Relaxed structures: Fm-3m SrSe(100) on Immm Rb2PtS2(011)

8 cells of SrSe(100) on 7 of Rb2PtS2(011), with [010] along [01-1]; the film is strained by +1.9% and −2.5% in the plane and +0.4% along its normal. The learned potential PET-MAD placed the film on the substrate, for up to three pairs of terminations. DFT then relaxed up to 6 Å on each side of the interface, with the rest of the substrate held and the rest of the film rigid, and the same atoms of each slab alone.

The interface (28 Pt, 56 Rb, 56 S, 48 Se and 48 Sr atoms), relaxed in r2SCAN+rVV10:
236
Lattice="0 12.191 0 -12.7452 -6.0955 0 0 0 53.76" pbc="T T F"
Rb -10.927 1.667 7.104
Rb -7.286 1.667 7.104
Rb -3.644 1.667 7.104
Rb -0.003 1.667 7.104
Rb -9.106 7.762 7.104
Rb -5.465 7.762 7.104
Rb -1.823 7.762 7.104
S -10.93 -1.711 7.609
S -7.288 -1.711 7.609
S -3.647 -1.711 7.609
S -9.109 4.385 7.609
S -5.467 4.385 7.609
S -1.826 4.385 7.609
S -0.005 10.48 7.609
Pt -9.11 -0.816 8.841
Pt -5.468 -0.816 8.841
Pt -1.827 -0.816 8.841
Pt -10.931 5.28 8.841
Pt -7.289 5.28 8.841
Pt -3.648 5.28 8.841
Pt -0.006 5.28 8.841
S -10.93 0.124 10.049
S -7.289 0.124 10.049
S -3.647 0.124 10.049
S -0.006 0.124 10.049
S -9.11 6.22 10.049
S -5.468 6.22 10.049
S -1.827 6.22 10.049
Rb -10.928 -3.21 10.668
Rb -7.287 -3.21 10.668
Rb -9.107 2.886 10.668
Rb -5.466 2.886 10.668
Rb -1.824 2.886 10.668
Rb -3.645 8.981 10.668
Rb -0.004 8.981 10.668
Rb -9.104 -0.133 12.87
Rb -5.462 -0.133 12.87
Rb -1.821 -0.133 12.87
Rb -10.925 5.963 12.87
Rb -7.283 5.963 12.87
Rb -3.642 5.963 12.87
Rb 0 5.963 12.87
S -9.104 -3.466 13.441
S -10.925 2.629 13.441
S -7.283 2.629 13.441
S -3.642 2.629 13.441
S 0 2.629 13.441
S -5.462 8.725 13.441
S -1.821 8.725 13.441
Pt -10.925 -2.557 14.668
Pt -7.283 -2.557 14.668
Pt -9.104 3.539 14.668
Pt -5.462 3.538 14.668
Pt -1.821 3.538 14.668
Pt -3.642 9.634 14.668
Pt 0 9.634 14.668
S -9.104 -1.647 15.894
S -5.462 -1.647 15.894
S -10.925 4.448 15.894
S -7.283 4.448 15.894
S -3.642 4.448 15.894
S 0 4.448 15.894
S -1.821 10.543 15.894
Rb -10.925 1.114 16.466
Rb -7.283 1.114 16.466
Rb -3.642 1.114 16.466
Rb 0 1.114 16.466
Rb -9.104 7.21 16.466
Rb -5.462 7.21 16.466
Rb -1.821 7.21 16.466
Rb -10.925 -1.902 18.703
Rb -7.283 -1.902 18.703
Rb -9.104 4.194 18.703
Rb -5.462 4.194 18.703
Rb -1.821 4.194 18.703
Rb -3.642 10.289 18.703
Rb 0 10.289 18.703
S -9.104 0.86 19.275
S -5.462 0.86 19.275
S -1.821 0.86 19.275
S -10.925 6.955 19.275
S -7.283 6.955 19.275
S -3.642 6.955 19.275
S 0 6.955 19.275
Pt -9.104 -4.326 20.501
Pt -10.925 1.769 20.501
Pt -7.283 1.769 20.501
Pt -3.642 1.769 20.501
Pt 0 1.769 20.501
Pt -5.462 7.865 20.501
Pt -1.821 7.865 20.501
S -10.925 -3.417 21.727
S -7.283 -3.417 21.727
S -9.104 2.679 21.727
S -5.462 2.679 21.727
S -1.821 2.679 21.727
S -3.642 8.774 21.727
S 0 8.774 21.727
Rb -9.104 -0.655 22.299
Rb -5.462 -0.655 22.299
Rb -1.821 -0.655 22.299
Rb -10.925 5.441 22.299
Rb -7.283 5.441 22.299
Rb -3.642 5.441 22.299
Rb 0 5.441 22.299
Rb -9.086 -3.666 24.509
Rb -10.919 2.385 24.527
Rb -7.3 2.432 24.508
Rb -3.628 2.398 24.511
Rb -0.012 2.403 24.512
Rb -5.467 8.479 24.525
Rb -1.819 8.548 24.502
S -1.821 5.276 25.021
S -10.937 -0.926 25.087
S -3.675 -0.893 25.098
S -7.265 -0.845 25.065
S -12.711 5.208 25.096
S -9.122 5.248 25.069
S -5.447 5.169 25.089
Pt -12.739 -0.006 26.331
Pt -9.119 -0.04 26.338
Pt -1.821 -0.049 26.341
Pt -7.267 6.054 26.34
Pt -3.645 6.091 26.332
Pt -5.465 0.032 26.36
Pt -10.921 6.129 26.362
S -1.817 7.049 27.543
S -3.604 0.797 27.645
S -0.039 0.806 27.641
S -7.338 0.916 27.583
S -9.046 7.006 27.588
S -10.923 0.698 27.676
S -5.462 6.796 27.677
Rb -10.914 -2.673 27.876
Rb -7.204 -2.427 27.943
Rb -5.468 3.424 27.877
Rb -1.827 3.72 27.881
Rb -12.733 3.543 27.953
Rb -9.176 3.664 27.95
Rb -3.643 9.63 27.952
Se -8.17 -1.021 31.025
Sr -11.328 -0.715 31.019
Se -11.328 2.325 31.026
Se -8.144 5.074 31.023
Se -1.783 5.084 31.047
Sr -4.988 5.38 31.02
Se -4.986 8.42 31.029
Se -1.785 11.163 30.991
Se -11.356 -3.802 31.079
Sr -4.951 -0.732 31.084
Sr -8.1 2.016 31.086
Sr -1.78 2.021 31.108
Se -4.955 2.297 31.075
Sr -11.36 5.361 31.089
Sr -8.214 8.112 31.088
Sr -1.787 8.114 31.081
Sr -8.164 -0.918 34.141
Se -11.344 -0.834 34.135
Sr -11.339 2.206 34.142
Sr -8.149 5.177 34.141
Sr -1.784 5.181 34.145
Se -4.97 5.261 34.135
Sr -4.975 8.302 34.143
Sr -1.785 11.269 34.138
Sr -11.344 -3.882 34.163
Se -4.969 -0.838 34.151
Se -8.153 2.128 34.155
Se -1.784 2.126 34.161
Sr -4.969 2.213 34.161
Se -11.344 5.257 34.153
Se -8.16 8.223 34.156
Se -1.784 8.227 34.152
Se -11.343 -3.925 37.273
Sr -11.343 -0.878 37.273
Se -8.157 -0.878 37.273
Sr -4.971 -0.878 37.273
Se -11.343 2.17 37.273
Sr -8.157 2.17 37.273
Se -4.971 2.17 37.273
Sr -1.784 2.17 37.273
Sr -11.343 5.218 37.273
Se -8.157 5.218 37.273
Sr -4.971 5.218 37.273
Se -1.784 5.218 37.273
Sr -8.157 8.266 37.273
Se -4.971 8.266 37.273
Sr -1.784 8.266 37.273
Se -1.784 11.313 37.273
Sr -11.343 -3.925 40.41
Se -11.343 -0.878 40.41
Sr -8.157 -0.878 40.41
Se -4.971 -0.878 40.41
Sr -11.343 2.17 40.41
Se -8.157 2.17 40.41
Sr -4.971 2.17 40.41
Se -1.784 2.17 40.41
Se -11.343 5.218 40.41
Sr -8.157 5.218 40.41
Se -4.971 5.218 40.41
Sr -1.784 5.218 40.41
Se -8.157 8.266 40.41
Sr -4.971 8.266 40.41
Se -1.784 8.266 40.41
Sr -1.784 11.313 40.41
Se -11.343 -3.921 43.522
Sr -11.335 -0.874 43.548
Se -8.156 -0.873 43.522
Sr -4.963 -0.874 43.548
Se -11.343 2.175 43.522
Sr -8.149 2.174 43.548
Se -4.97 2.175 43.522
Sr -1.777 2.174 43.548
Sr -11.335 5.222 43.548
Se -8.156 5.223 43.522
Sr -4.963 5.222 43.548
Se -1.784 5.223 43.522
Sr -8.149 8.27 43.548
Se -4.97 8.27 43.522
Sr -1.777 8.27 43.548
Se -1.784 11.318 43.522
Sr -11.341 -3.921 46.586
Sr -8.155 -0.873 46.586
Sr -11.341 2.175 46.586
Sr -4.968 2.175 46.586
Sr -8.155 5.222 46.586
Sr -1.782 5.222 46.586
Sr -4.968 8.27 46.586
Sr -1.782 11.318 46.586
Se -11.341 -0.872 46.67
Se -4.969 -0.872 46.67
Se -8.155 2.176 46.67
Se -1.782 2.176 46.67
Se -11.341 5.223 46.67
Se -4.969 5.223 46.67
Se -8.155 8.271 46.67
Se -1.782 8.271 46.67

The strained slab of Fm-3m SrSe(100) alone (48 Se and 48 Sr atoms), relaxed in r2SCAN+rVV10:
96
Lattice="0 12.191 0 -12.7452 -6.0955 0 0 0 28.8" pbc="T T F"
Se -11.343 -3.92 6.572
Se -8.156 -0.873 6.572
Se -11.343 2.175 6.572
Se -4.97 2.175 6.572
Se -8.156 5.223 6.572
Se -1.784 5.223 6.572
Se -4.97 8.271 6.572
Se -1.784 11.318 6.572
Sr -11.342 -0.873 6.656
Sr -4.97 -0.873 6.656
Sr -8.156 2.174 6.656
Sr -1.784 2.174 6.656
Sr -11.342 5.222 6.656
Sr -4.97 5.222 6.656
Sr -8.156 8.27 6.656
Sr -1.784 8.27 6.656
Sr -11.343 -3.923 9.694
Se -11.344 -0.874 9.72
Sr -8.157 -0.875 9.694
Se -4.971 -0.874 9.72
Sr -11.343 2.173 9.694
Se -8.158 2.174 9.72
Sr -4.97 2.173 9.694
Se -1.785 2.174 9.72
Se -11.344 5.221 9.72
Sr -8.157 5.221 9.694
Se -4.971 5.221 9.72
Sr -1.784 5.221 9.694
Se -8.158 8.269 9.72
Sr -4.97 8.268 9.694
Se -1.785 8.269 9.72
Sr -1.784 11.316 9.694
Se -11.345 -3.925 12.831
Sr -11.345 -0.877 12.831
Se -8.159 -0.877 12.831
Sr -4.972 -0.877 12.831
Se -11.345 2.171 12.831
Sr -8.159 2.171 12.831
Se -4.972 2.171 12.831
Sr -1.786 2.171 12.831
Sr -11.345 5.218 12.831
Se -8.159 5.218 12.831
Sr -4.972 5.218 12.831
Se -1.786 5.218 12.831
Sr -8.159 8.266 12.831
Se -4.972 8.266 12.831
Sr -1.786 8.266 12.831
Se -1.786 11.314 12.831
Sr -11.345 -3.925 15.968
Se -11.345 -0.877 15.968
Sr -8.159 -0.877 15.968
Se -4.972 -0.877 15.968
Sr -11.345 2.171 15.968
Se -8.159 2.171 15.968
Sr -4.972 2.171 15.968
Se -1.786 2.171 15.968
Se -11.345 5.218 15.968
Sr -8.159 5.218 15.968
Se -4.972 5.218 15.968
Sr -1.786 5.218 15.968
Se -8.159 8.266 15.968
Sr -4.972 8.266 15.968
Se -1.786 8.266 15.968
Sr -1.786 11.314 15.968
Se -11.344 -3.92 19.08
Sr -11.337 -0.873 19.106
Se -8.158 -0.872 19.08
Sr -4.964 -0.873 19.106
Se -11.344 2.175 19.08
Sr -8.151 2.175 19.106
Se -4.971 2.175 19.08
Sr -1.778 2.175 19.106
Sr -11.337 5.222 19.106
Se -8.158 5.223 19.08
Sr -4.964 5.222 19.106
Se -1.785 5.223 19.08
Sr -8.151 8.27 19.106
Se -4.971 8.271 19.08
Sr -1.778 8.27 19.106
Se -1.785 11.319 19.08
Sr -11.343 -3.92 22.144
Sr -8.156 -0.873 22.144
Sr -11.343 2.175 22.144
Sr -4.97 2.175 22.144
Sr -8.156 5.223 22.144
Sr -1.784 5.223 22.144
Sr -4.97 8.271 22.144
Sr -1.784 11.318 22.144
Se -11.343 -0.872 22.228
Se -4.97 -0.872 22.228
Se -8.157 2.176 22.228
Se -1.784 2.176 22.228
Se -11.343 5.224 22.228
Se -4.97 5.224 22.228
Se -8.157 8.272 22.228
Se -1.784 8.272 22.228
